Relaxed structures: amorphous SiO2/HfO2 with an oxide layer of 75% Ta and 25% Rb

Each slab has the added oxide between SiO2 below and HfO2 above. Learned potentials melted, quenched and relaxed it. DFT then relaxed only its middle, for up to 12 steps.

A slab (Hf24O112Rb2Si24Ta6), relaxed in r2SCAN:
168
Lattice="10.5 0 0 0 10.5 0 0 0 30" pbc="T T F"
O 3.003 5.303 5.374
O 2.218 7.992 5.407
O 0.328 6.162 5.607
O 0.389 10.054 5.644
O 3.007 0.001 5.937
O 3.948 2.685 5.928
Si 1.937 6.441 5.912
O 8.006 0.011 6.065
O 9.13 8.247 6.133
Si 4.059 4.326 6.22
O 5.602 4.932 6.154
Si 1.809 9.397 6.17
O 8.254 5.712 6.372
Si 9.46 9.825 6.428
Si 9.542 6.713 6.485
Si 3.913 1.186 6.646
O 5.473 0.71 6.803
Si 6.841 5.403 7.152
Si 6.946 0.243 7.309
O 2.064 6.485 7.537
O 3.537 4.511 7.701
O 1.465 8.93 7.732
O 9.767 10.467 7.918
O 6.519 6.773 7.975
O 10.076 6.903 8.012
O 3.166 1.264 8.092
O 7.048 4.171 8.207
O 6.835 9.361 8.178
O 7.665 1.368 8.26
Si 1.074 7.456 8.373
Si 9.141 1.09 8.934
Si 6.793 7.977 9.034
O 10.055 2.446 9.17
Si 3.467 4.242 9.258
O 2.098 3.41 9.604
O 4.846 3.473 9.59
O 3.545 9.665 9.649
Si 3.058 0.722 9.674
Si 6.418 3.909 9.7
O 5.475 7.916 9.932
O 3.424 5.664 10.017
O 1.161 7.417 9.97
O 8.069 7.802 10.015
Si 0.525 3.394 10.064
O 0.1 4.957 10.216
O 8.96 0.296 10.314
O 1.612 0.8 10.444
O 7.191 2.677 10.447
O 6.488 5.198 10.662
Si 4.461 8.851 10.704
O 3.957 1.377 10.879
Si 0.588 6.3 11.002
Si 3.441 6.226 11.53
O 0.374 2.776 11.557
Si 8.363 7.645 11.61
O 3.588 7.849 11.635
O 5.333 9.862 11.635
O 9.819 6.902 11.806
Si 9.012 0.112 11.904
Si 1.09 1.347 11.926
O 1.858 5.959 12.015
Si 7.178 2.51 12.068
Si 4.723 0.785 12.197
O 8.432 9.141 12.278
O 0.04 0.208 12.416
Si 6.37 5.373 12.37
O 4.651 5.558 12.352
O 7.221 6.827 12.405
O 8.244 1.386 12.558
O 5.769 1.929 12.587
O 7.327 3.994 12.652
O 1.97 1.762 13.192
O 4.044 0.344 13.586
Rb 0.652 4.361 14.033
O 6.201 5.409 14.15
Rb 5.404 8.358 14.345
Hf 2.797 1.174 14.946
O 8.673 4.077 15.21
O 1.012 0.546 15.637
Ta 7.018 4.981 15.716
O 3.148 2.874 15.891
O 7.422 6.909 16.037
O 9.387 8.656 16.204
O 3.702 10.352 16.31
O 6.682 3.062 16.354
O 0.248 3.061 16.621
O 8.85 0.997 16.699
Ta 8.932 2.968 16.8
O 3.918 7.497 16.776
Ta 10.389 10.086 16.813
O 5.539 5.21 16.948
O 1.387 8.961 17.242
Ta 8.019 7.923 17.449
Hf 2.066 3.523 17.549
O 1.165 5.372 17.515
O 8.303 4.722 17.625
Ta 3.264 9.096 17.57
O 7.136 9.494 17.555
Hf 5.181 3.261 17.741
O 3.575 4.673 18.277
O 3.538 2.163 18.354
Hf 4.567 6.416 18.389
O 6.31 1.702 18.729
O 6.754 6.946 18.716
O 9.838 10.091 18.669
Hf 7.977 0.508 18.843
O 9.042 2.366 18.755
O 9.588 7.346 18.757
O 4.682 8.537 18.903
Ta 0.704 6.272 19.049
O 2.492 7.215 18.997
O 1.337 2.988 19.348
O 2.77 10.179 19.272
O 6.024 4.245 19.38
Hf 7.945 5.296 19.576
O 10.04 4.829 19.71
Hf 2.714 1.53 20.094
O 7.795 9.339 20.159
Hf 9.978 2.854 20.469
Hf 6.389 2.615 20.585
Hf 5.97 8.292 20.574
Hf 2.843 8.483 20.63
O 4.608 6.729 20.728
Hf 9.627 8.476 20.654
O 0.921 9.13 20.804
O 8.012 1.329 20.854
O 8.047 3.857 20.91
O 0.926 6.596 20.932
O 0.854 1.392 21.047
O 4.532 1.742 20.964
O 8.09 6.806 20.972
O 4.531 9.397 21.274
O 2.744 2.591 22.628
O 6.241 2.592 22.625
O 9.742 2.593 22.625
O 2.744 7.839 22.612
O 6.248 7.842 22.611
O 9.751 7.839 22.609
O 2.746 0.064 22.816
O 6.244 0.066 22.82
O 9.747 0.066 22.813
O 2.748 5.309 22.811
O 6.246 5.313 22.804
O 9.746 5.312 22.809
Hf 0.996 1.18 23.108
Hf 4.495 1.181 23.112
Hf 7.996 1.181 23.109
Hf 0.997 6.427 23.092
Hf 4.496 6.428 23.09
Hf 7.996 6.43 23.09
Hf 2.746 3.844 24.21
Hf 6.245 3.848 24.205
Hf 9.744 3.845 24.207
Hf 2.745 9.088 24.2
Hf 6.246 9.09 24.201
Hf 9.748 9.088 24.197
O 0.991 2.546 24.582
O 4.497 2.549 24.585
O 7.993 2.551 24.581
O 0.996 4.989 24.625
O 4.497 4.994 24.626
O 7.993 4.995 24.624
O 0.996 7.791 24.568
O 4.499 7.796 24.563
O 7.998 7.797 24.563
O 0.996 10.233 24.629
O 4.492 10.237 24.635
O 7.999 10.237 24.63

A slab (Hf24O112Rb2Si24Ta6), relaxed in r2SCAN:
168
Lattice="10.5 0 0 0 10.5 0 0 0 30" pbc="T T F"
O 2.867 2.865 5.534
O 5.545 3.432 5.501
O 0.218 3.483 5.496
O 0.972 0.906 5.633
O 7.656 1.917 5.57
O 0.403 8.743 5.69
O 8.999 10.304 5.689
O 10.279 6.094 5.807
O 8.203 4.44 5.905
Si 1.363 2.436 6.023
Si 7.058 3.302 6.118
O 2.228 7.192 6.219
Si 0.024 10.211 6.211
Si 9.795 4.607 6.257
Si 7.805 0.562 6.434
Si 4.264 2.882 6.38
Si 0.621 7.326 6.43
O 6.435 10.212 6.43
O 4.045 9.175 6.68
O 4.459 1.349 6.909
Si 3.308 7.849 7.228
Si 5.028 10.358 7.213
O 4.31 6.599 7.518
O 1.403 2.57 7.644
O 4.238 3.925 7.638
O 6.815 3.069 7.689
O 0.079 10.281 7.848
O 10.083 4.404 7.868
O 8.265 0.832 7.98
O 2.075 5.135 8.05
O 0.199 7.421 8.014
Si 3.682 5.298 8.271
Si 1.043 3.939 8.444
O 2.537 8.238 8.617
Rb 7.94 6.356 8.788
O 5.268 10.115 8.792
Si 9.358 0.05 8.901
Si 1.12 7.828 9.291
Si 6.925 3.037 9.352
O 8.693 9.265 9.608
O 6.111 1.759 9.789
O 1.32 3.535 9.921
O 3.736 5.5 9.862
O 9.965 1.068 10.013
O 8.389 3.021 10.052
O 6.224 4.311 10.111
Si 5.53 0.333 10.195
O 0.868 6.572 10.359
O 1.02 8.893 10.552
O 7.225 7.462 10.935
O 4.143 0.516 10.994
Si 7.796 8.9 11.012
Si 9.342 2.155 11.07
O 6.583 10.03 11.068
Si 3.348 5.729 11.426
Si 1.407 3.403 11.513
Si 1.263 7.626 11.616
O 4.638 2.986 11.715
Si 5.69 4.221 11.686
O 10.351 3.179 11.848
O 2.856 7.239 11.783
O 2.214 2.08 11.947
O 2.212 4.716 12.019
Si 3.77 1.682 12.059
O 4.789 5.515 12.12
O 8.71 1.325 12.283
O 8.656 9.257 12.341
O 6.817 4.029 12.791
O 0.554 7.709 13.023
Rb 5.2 8.318 13.069
Si 9.145 0.042 13.208
O 4.102 1.082 13.515
O 0.261 10.264 13.482
Si 0.718 8.855 14.222
O 6.75 6.322 14.509
O 8.542 0.243 14.669
Ta 6.674 4.457 14.715
O 2.206 8.795 14.774
O 4.971 3.453 14.92
Ta 4.371 1.496 15.344
O 8.199 3.681 15.285
O 10.106 8.654 15.417
O 6.432 8.883 15.477
O 9.89 5.594 15.659
O 4.196 6.835 15.833
O 6.137 1.258 15.926
O 4.084 10.274 16.075
O 2.914 2.401 16.151
O 10.091 1.988 16.276
Ta 6.203 7.144 16.283
Hf 9.552 0.039 16.37
O 6.049 5.105 16.57
Hf 3.138 8.359 16.574
Ta 9.636 3.978 16.713
Hf 4.175 4.341 16.85
Hf 9.912 7.095 16.912
O 1.063 0.087 16.96
Ta 6.146 10.153 17.005
O 1.024 3.791 17.077
O 7.876 7.233 17.117
O 1.39 7.622 17.28
Ta 1.375 1.916 17.425
O 5.272 8.338 17.6
O 7.952 10.468 17.584
O 4.819 2.972 17.93
O 8.435 3.274 17.956
O 3.429 5.478 18.229
O 9.83 5.485 18.183
O 9.854 8.789 18.415
O 5.268 0.246 18.532
O 3.09 9.019 18.574
O 2.618 1.87 18.882
O 0.076 1.905 18.958
Hf 1.274 8.665 19.233
Hf 8.506 2.209 19.652
O 6.66 8.725 19.738
Hf 4.754 2.015 19.76
O 6.641 2.191 19.887
Hf 4.723 9.026 19.912
O 1.324 6.81 20.014
Hf 8.506 8.956 19.989
Hf 2.972 5.451 20.106
O 1.332 4.139 20.237
Hf 10.259 5.43 20.16
O 1.233 10.368 20.304
Hf 1.377 1.785 20.502
O 8.857 0.326 20.57
O 3.894 3.682 20.625
O 9.106 3.796 20.645
O 9.139 7.166 20.625
O 3.917 7.256 20.591
O 4 0.28 20.68
O 5.231 1.982 22.271
O 10.482 1.983 22.273
O 5.234 5.484 22.273
O 10.484 5.483 22.274
O 5.234 8.982 22.273
O 10.483 8.982 22.272
O 2.704 1.98 22.467
O 7.955 1.98 22.466
O 2.704 5.479 22.468
O 7.956 5.479 22.468
O 2.705 8.978 22.468
O 7.955 8.979 22.468
Hf 3.818 0.229 22.755
Hf 9.069 0.23 22.755
Hf 3.818 3.729 22.756
Hf 9.07 3.729 22.756
Hf 3.82 7.229 22.757
Hf 9.069 7.23 22.756
Hf 1.233 1.978 23.856
Hf 6.482 1.978 23.856
Hf 1.233 5.478 23.859
Hf 6.484 5.478 23.858
Hf 1.233 8.976 23.858
Hf 6.483 8.977 23.856
O 5.186 0.233 24.229
O 10.437 0.232 24.23
O 5.187 3.732 24.228
O 10.437 3.732 24.23
O 5.186 7.232 24.232
O 10.436 7.233 24.232
O 2.378 0.228 24.279
O 7.628 0.228 24.279
O 2.379 3.728 24.282
O 7.629 3.728 24.281
O 2.378 7.226 24.281
O 7.628 7.227 24.28

A slab (Hf24O112Rb2Si24Ta6), relaxed in r2SCAN:
168
Lattice="10.5 0 0 0 10.5 0 0 0 30" pbc="T T F"
O 1.528 5.65 5.47
O 10.086 7.745 5.569
O 4.692 8.739 5.61
O 2.846 0.21 5.718
O 0.362 1.265 5.745
O 2.357 2.89 5.671
O 7.409 8.107 5.657
O 3.949 4.829 6.094
O 2.122 8.178 6.089
O 8.904 10.155 6.138
Si 1.901 1.433 6.233
Si 2.369 4.428 6.224
Si 0.961 7.053 6.151
Si 8.849 8.543 6.29
Si 3.306 9.261 6.317
O 8.444 2.309 6.37
O 6.804 4.389 6.383
Si 5.981 8.136 6.421
Si 9.491 1.085 6.59
Si 5.364 5.053 6.864
O 5.612 6.641 6.904
Si 8.04 3.655 7.194
O 9.398 4.539 7.445
O 1.598 4.3 7.68
O 0.579 6.617 7.668
O 6.166 9.104 7.728
O 1.927 1.31 7.866
O 8.875 8.168 7.864
O 3.611 9.394 7.916
O 9.86 1.13 8.177
Si 0.256 5.11 8.183
O 5.057 4.369 8.295
O 7.438 3.297 8.671
Si 4.966 9.235 8.807
Si 0.757 1.27 8.982
Si 9.648 9.087 9.269
O 0.515 10.078 9.336
O 5.253 0.168 9.426
Si 6.074 3.804 9.442
O 0.293 4.832 9.729
O 4.739 8.034 9.879
O 8.435 9.92 10.041
O 5.224 2.665 10.231
O 0.934 2.103 10.323
O 10.232 7.946 10.273
O 6.504 4.935 10.505
Si 5.167 1.121 10.691
O 8.925 5.733 11.14
Si 10.416 5.19 11.234
O 6.862 7.449 11.191
Si 8.11 0.337 11.361
O 3.739 0.723 11.435
O 9.117 1.63 11.422
Si 5.263 7.748 11.402
O 6.563 0.852 11.486
Si 7.376 5.903 11.477
O 2.008 8.819 11.533
Si 0.615 7.909 11.648
Si 0.087 2.226 11.731
O 0.97 6.296 11.805
O 0.052 3.815 12.098
Si 3.199 9.798 12.118
O 4.651 9.049 12.215
O 4.836 6.577 12.435
O 8.312 10.045 12.737
O 0.87 1.49 12.928
O 10.175 8.194 12.924
O 7.26 5.574 13.039
O 2.649 10.192 13.585
Si 1.323 0.475 14.146
Ta 5.928 6.563 14.14
O 7.092 8.061 14.086
Rb 2.438 4.944 14.159
Ta 8.935 9.04 14.224
O 5.533 4.617 14.556
O 0.052 10.115 14.576
Rb 5.435 0.098 14.7
O 4.278 7.149 15.025
O 7.565 2.369 15.301
O 1.938 1.258 15.418
O 8.111 10.26 15.51
O 9.325 7.616 15.631
Ta 6.904 4.071 15.73
O 6.92 6.176 15.915
O 10.185 2.225 16.234
Ta 8.625 1.257 16.649
O 1.965 3.504 16.617
O 8.684 4.621 16.609
Si 1.27 2.058 16.667
Ta 3.602 7.709 16.743
O 2.448 9.124 16.652
O 2.27 6.305 16.921
Ta 8.58 6.573 16.942
O 5.305 8.735 16.922
O 5.81 3.601 17.074
O 9.747 0.093 17.571
O 1.417 1.273 18.124
O 8.073 2.433 18.148
Hf 2.265 4.715 18.181
O 10.014 6.131 18.245
O 7.826 7.852 18.199
O 4.216 5.96 18.393
O 7.256 0.082 18.457
O 3.97 0.435 18.603
O 7.337 5.357 18.664
O 3.63 8.414 18.708
Hf 5.473 9.567 18.721
Hf 2.082 9.744 18.709
O 3.699 3.409 18.793
O 0.557 3.684 18.848
O 0.368 8.648 18.761
Hf 9.144 4.181 18.863
Hf 5.464 4.4 18.886
Hf 8.998 9.405 18.959
O 5.75 8.038 20.049
Hf 7.456 1.522 20.055
Hf 3.911 1.794 20.12
O 5.824 2.788 20.066
O 2.077 5.657 20.116
Hf 7.391 6.79 20.141
Hf 0.373 7.046 20.108
Hf 0.658 2.001 20.165
Hf 3.781 7.005 20.165
O 9.135 2.768 20.357
O 9.08 0.201 20.489
O 2.028 0.333 20.459
O 9.04 7.987 20.47
O 2.076 8.128 20.497
O 5.669 0.298 20.565
O 9.145 5.442 20.557
O 5.579 5.546 20.611
O 2.243 2.84 20.753
O 0.376 1.377 22.206
O 3.877 1.375 22.208
O 7.379 1.378 22.207
O 0.379 6.625 22.205
O 3.878 6.625 22.203
O 7.378 6.628 22.205
O 0.382 4.099 22.401
O 3.88 4.099 22.402
O 7.38 4.1 22.401
O 3.88 9.349 22.403
O 0.384 9.35 22.403
O 7.38 9.351 22.402
Hf 2.131 5.213 22.689
Hf 5.63 5.214 22.689
Hf 9.131 5.214 22.688
Hf 2.133 10.464 22.693
Hf 5.63 10.464 22.692
Hf 9.132 10.464 22.69
Hf 0.381 2.627 23.79
Hf 3.88 2.628 23.792
Hf 7.381 2.628 23.79
Hf 0.381 7.877 23.789
Hf 3.88 7.876 23.79
Hf 7.379 7.878 23.789
O 2.128 1.336 24.162
O 5.63 1.335 24.162
O 9.131 1.332 24.162
O 2.131 3.777 24.219
O 5.631 3.776 24.216
O 9.131 3.773 24.213
O 2.132 6.585 24.159
O 5.629 6.584 24.159
O 9.129 6.582 24.16
O 2.131 9.026 24.221
O 5.63 9.025 24.218
O 9.131 9.022 24.213

A slab (Hf24O112Rb2Si24Ta6), relaxed in r2SCAN:
168
Lattice="10.5 0 0 0 10.5 0 0 0 30" pbc="T T F"
O 2.196 9.582 5.377
O 3.457 1.497 5.517
O 4.907 9.695 5.536
O 2.229 6.995 5.662
O 3.56 4.339 5.76
O 10.252 8.343 5.893
Si 3.481 10.419 5.948
Si 1.383 8.343 6.096
O 7.583 8.795 6.147
Si 3.714 2.834 6.446
Si 2.72 5.62 6.426
Si 6.082 9.27 6.612
O 9.355 0.16 6.732
O 10.402 2.577 6.657
O 1.267 4.969 6.747
Si 9.071 9.065 6.803
O 5.261 2.635 6.967
O 6.335 0.138 7.428
Si 0.986 3.529 7.421
Si 9.438 1.567 7.513
O 2.467 2.821 7.543
O 5.471 8.047 7.476
O 3.37 10.364 7.588
O 7.912 2.169 7.666
O 3.667 6.087 7.673
O 1.453 8.596 7.702
Si 6.341 1.71 7.783
O 9.073 8.654 8.392
Si 4.519 7.212 8.485
Si 2.511 9.425 8.606
O 0.241 3.894 8.794
O 10.253 1.353 8.907
O 9.43 6.233 9.133
O 3.45 8.221 9.196
O 6.008 2.115 9.315
O 5.445 6.536 9.595
Si 9.007 7.676 9.689
Si 9.915 4.857 9.762
O 1.682 10.034 9.806
O 8.508 4.168 10.182
Si 0.023 1.271 10.562
O 7.59 7.694 10.551
O 10.301 7.999 10.616
Si 5.709 2.525 10.832
Si 0.891 9.127 10.948
Si 6.055 7.16 10.974
O 4.818 3.837 11.138
O 0.35 5.058 11.059
O 1.408 1.832 11.227
O 5.041 1.188 11.412
O 9.376 2.063 11.368
O 4.99 8.331 11.43
O 10.367 10.328 11.354
Si 8.458 3.368 11.579
O 2.105 8.429 11.747
O 7.01 2.761 11.79
O 6.029 5.965 12.061
Si 3.641 8.657 12.317
Si 4.91 4.811 12.477
Si 0.142 4.782 12.643
Si 1.664 2.139 12.828
O 9.051 4.324 12.765
O 3.448 5.389 12.79
O 3.613 10.188 12.773
Si 4.358 1.09 12.868
O 3.249 2.249 13.052
O 0.982 3.531 13.173
Rb 8.145 10.314 13.294
O 0.678 6.028 13.477
O 3.701 7.803 13.665
O 5.513 4.051 13.796
O 1.125 1.101 13.985
O 5.439 1.34 14.025
O 6.578 8.261 14.041
Ta 2.449 6.254 14.309
O 7.736 2.524 15.233
Ta 5.876 2.802 15.249
Ta 5.221 8.202 15.196
O 1.641 7.601 15.332
O 2.479 4.847 15.534
O 4.387 6.416 15.47
O 4.352 9.85 15.463
O 9.478 0.404 15.726
Ta 0.895 1.091 15.893
Rb 8.008 5.991 15.85
Si 8.813 1.788 16.26
O 10.209 2.66 16.28
O 2.446 1.941 16.545
O 5.462 4.138 16.569
O 1.709 9.97 16.579
O 5.368 1.637 16.705
O 9.726 7.921 16.726
O 6.055 8.081 16.828
Hf 3.767 0.344 17.034
Ta 3.728 5.425 17.022
Ta 0.973 8.009 17.174
O 2.425 6.65 17.479
O 8.168 1.732 17.71
O 4.743 6.342 18.364
O 3.684 4.066 18.512
O 4.196 9.456 18.47
O 0.553 1.456 18.592
O 0.269 6.709 18.584
Hf 5.705 2.959 18.668
O 7.514 3.963 18.729
O 7.542 6.737 18.68
O 0.401 9.221 18.672
O 3.867 1.517 18.826
O 0.515 4.007 18.849
O 7.55 9.289 18.781
Hf 5.877 8.023 18.892
Hf 9.349 2.809 19.059
Hf 9.18 7.934 19.061
Hf 2.135 2.694 19.152
O 6.248 1.449 19.766
Hf 0.515 0.037 20.194
Hf 7.487 5.402 20.242
Hf 0.601 5.528 20.24
Hf 7.531 0.074 20.287
O 9.206 1.262 20.327
Hf 4.011 5.513 20.281
Hf 3.824 10.466 20.274
O 2.336 6.491 20.375
O 5.596 4.005 20.49
O 2.146 1.292 20.582
O 9.238 6.53 20.554
O 5.757 6.649 20.561
O 2.296 3.977 20.728
O 9.164 3.991 20.717
O 9.287 9.238 20.709
O 2.263 9.324 20.688
O 5.681 9.384 20.658
O 0.483 5.157 22.37
O 3.982 5.156 22.371
O 7.485 5.158 22.37
O 0.483 10.406 22.352
O 3.98 10.405 22.351
O 7.482 10.405 22.354
O 0.485 2.634 22.561
O 3.987 2.632 22.56
O 7.486 2.634 22.562
O 0.483 7.879 22.553
O 3.984 7.88 22.554
O 7.484 7.879 22.553
Hf 2.234 8.997 22.836
Hf 5.735 8.996 22.836
Hf 9.235 8.995 22.836
Hf 2.236 3.748 22.856
Hf 5.735 3.748 22.857
Hf 9.235 3.75 22.856
Hf 0.485 1.159 23.939
Hf 3.985 1.158 23.939
Hf 7.486 1.159 23.941
Hf 0.484 6.415 23.949
Hf 3.984 6.416 23.95
Hf 7.484 6.416 23.951
O 2.232 5.124 24.325
O 5.734 5.124 24.325
O 9.233 5.124 24.325
O 2.235 10.371 24.305
O 5.733 10.37 24.303
O 9.237 10.369 24.304
O 2.236 2.309 24.376
O 5.737 2.309 24.378
O 9.235 2.308 24.378
O 2.233 7.565 24.369
O 5.734 7.566 24.372
O 9.234 7.565 24.371

A slab (Hf24O112Rb2Si24Ta6), relaxed in r2SCAN:
168
Lattice="10.5 0 0 0 10.5 0 0 0 30" pbc="T T F"
O 2.8 1.732 5.353
O 3.78 4.45 5.446
O 2.109 9.531 5.585
O 5.702 6.305 5.701
O 2.849 6.98 5.778
Si 3.501 2.99 6.135
Si 4.111 5.93 6.097
O 8.087 7.658 6.171
Si 2.239 0.499 6.283
Si 1.842 8.138 6.427
O 0.204 7.961 6.483
O 4.866 2.257 6.625
O 8.111 5.045 6.574
Si 7.133 6.383 6.573
O 0.777 1.049 6.71
O 9.102 10.183 6.688
Si 9.228 8.556 6.941
O 8.94 2.442 6.998
Si 9.775 1.052 7.297
O 2.535 3.349 7.4
O 3.264 0.193 7.565
Si 8.142 3.76 7.599
O 4.159 5.885 7.721
O 6.579 3.515 7.877
O 2.259 8.384 7.996
Si 5.511 2.351 8.099
O 6.653 6.576 8.115
O 4.837 8.443 8.129
O 8.918 8.432 8.531
Si 3.508 9.333 8.459
Si 5.133 6.892 8.564
O 6.283 1.079 8.745
O 9.939 0.973 8.917
Si 2.794 3.078 8.969
O 8.663 4.085 9.11
O 4.367 2.756 9.168
O 1.679 2.089 9.575
O 2.521 4.479 9.81
O 3.587 9.589 10.046
O 5.296 6.44 10.131
Si 8.546 8.659 10.062
Si 0.23 1.645 10.195
Si 6.753 0.82 10.275
O 7.768 10.068 10.341
Si 8.318 3.504 10.569
O 7.668 7.445 10.64
O 7.283 2.263 10.766
O 1.554 6.853 10.77
O 9.989 8.701 10.76
O 9.741 2.742 10.891
O 7.465 4.798 11.148
Si 2.031 5.3 11.113
Si 6.669 6.244 11.071
O 5.473 0.535 11.218
O 0.631 0.601 11.35
Si 4.269 9.982 11.482
Si 0.506 7.79 11.605
O 0.678 4.657 11.763
O 3.117 0.259 12.298
O 3.102 5.306 12.326
O 4.93 8.786 12.331
O 10.02 6.869 12.515
O 1.338 8.846 12.508
Si 1.531 10.465 12.539
O 6.17 6.482 12.582
Si 10.436 5.378 13.024
Si 5.443 7.667 13.42
O 9.181 4.532 13.516
Rb 5.669 2.521 13.568
O 1.051 0.539 13.947
O 8.295 2.034 14.052
O 1.066 5.658 14.149
O 4.127 7.072 14.134
Ta 2.941 5.602 14.285
Rb 8.961 9.874 14.263
O 6.477 8.195 14.544
Si 9.144 3.239 14.565
O 0.238 2.948 14.842
O 3.557 3.938 14.773
O 3.353 1.253 15.115
Ta 1.552 1.731 15.461
O 8.596 3.877 15.978
O 2.761 5.887 16.246
O 2.851 8.975 16.228
O 5.791 4.346 16.35
O 5.705 9.964 16.41
O 0.201 7.223 16.467
Ta 6.582 8.268 16.55
Hf 3.902 0.098 16.644
O 1.173 0.585 16.84
O 7.867 6.534 16.751
Hf 3.804 3.975 16.867
O 8.42 8.898 16.919
O 2.069 2.899 17.026
O 5.182 7.119 16.983
Ta 7.382 4.689 17.162
Hf 2.071 7.569 17.232
O 4.603 2.093 17.4
Ta 9.458 7.49 17.805
O 7.557 3.281 18.518
O 3.835 5.064 18.566
O 9.677 5.733 18.63
O 6.485 8.419 18.609
O 0.523 8.459 18.566
O 3.372 0.101 18.677
Hf 1.428 1.498 18.753
O 6.638 5.578 18.82
O 3.194 7.774 18.917
O 10.166 0.37 18.961
O 6.803 0.71 19.133
Hf 5.077 6.915 19.071
O 0.015 2.887 19.166
Hf 4.894 1.585 19.33
Hf 8.657 1.704 19.425
O 2.931 2.546 19.683
O 8.82 8.425 19.856
Hf 10.128 4.594 20.266
Ta 10.442 9.401 20.317
Hf 6.841 9.497 20.285
O 5.276 3.148 20.431
Hf 3.394 4.336 20.401
Hf 6.929 4.364 20.408
Hf 3.231 9.271 20.407
O 1.527 0.368 20.637
O 5.068 8.305 20.612
O 1.536 5.17 20.709
O 8.551 3.081 20.817
O 5.019 5.636 20.84
O 4.92 0.249 20.85
O 8.587 0.236 20.897
O 8.485 5.626 20.925
O 1.437 8.396 20.887
O 3.279 4.398 22.492
O 6.779 4.397 22.494
O 10.279 4.399 22.496
O 3.28 9.647 22.493
O 6.779 9.648 22.494
O 10.278 9.649 22.492
O 3.28 1.674 22.689
O 6.78 1.675 22.69
O 10.279 1.675 22.69
O 3.28 6.925 22.69
O 6.781 6.924 22.69
O 10.281 6.927 22.686
Hf 1.528 0.562 22.975
Hf 5.03 0.562 22.977
Hf 8.528 0.563 22.977
Hf 1.529 5.813 22.978
Hf 5.029 5.812 22.978
Hf 8.53 5.812 22.977
Hf 3.28 3.148 24.076
Hf 6.779 3.15 24.078
Hf 10.28 3.148 24.078
Hf 3.28 8.398 24.077
Hf 6.781 8.397 24.077
Hf 10.28 8.397 24.076
O 1.533 4.443 24.45
O 1.528 9.693 24.448
O 1.529 2.002 24.5
O 5.029 2.002 24.502
O 8.53 2.004 24.502
O 5.026 4.443 24.451
O 8.526 4.444 24.452
O 1.528 7.252 24.502
O 5.03 7.252 24.502
O 8.532 7.252 24.502
O 5.029 9.692 24.45
O 8.528 9.693 24.45
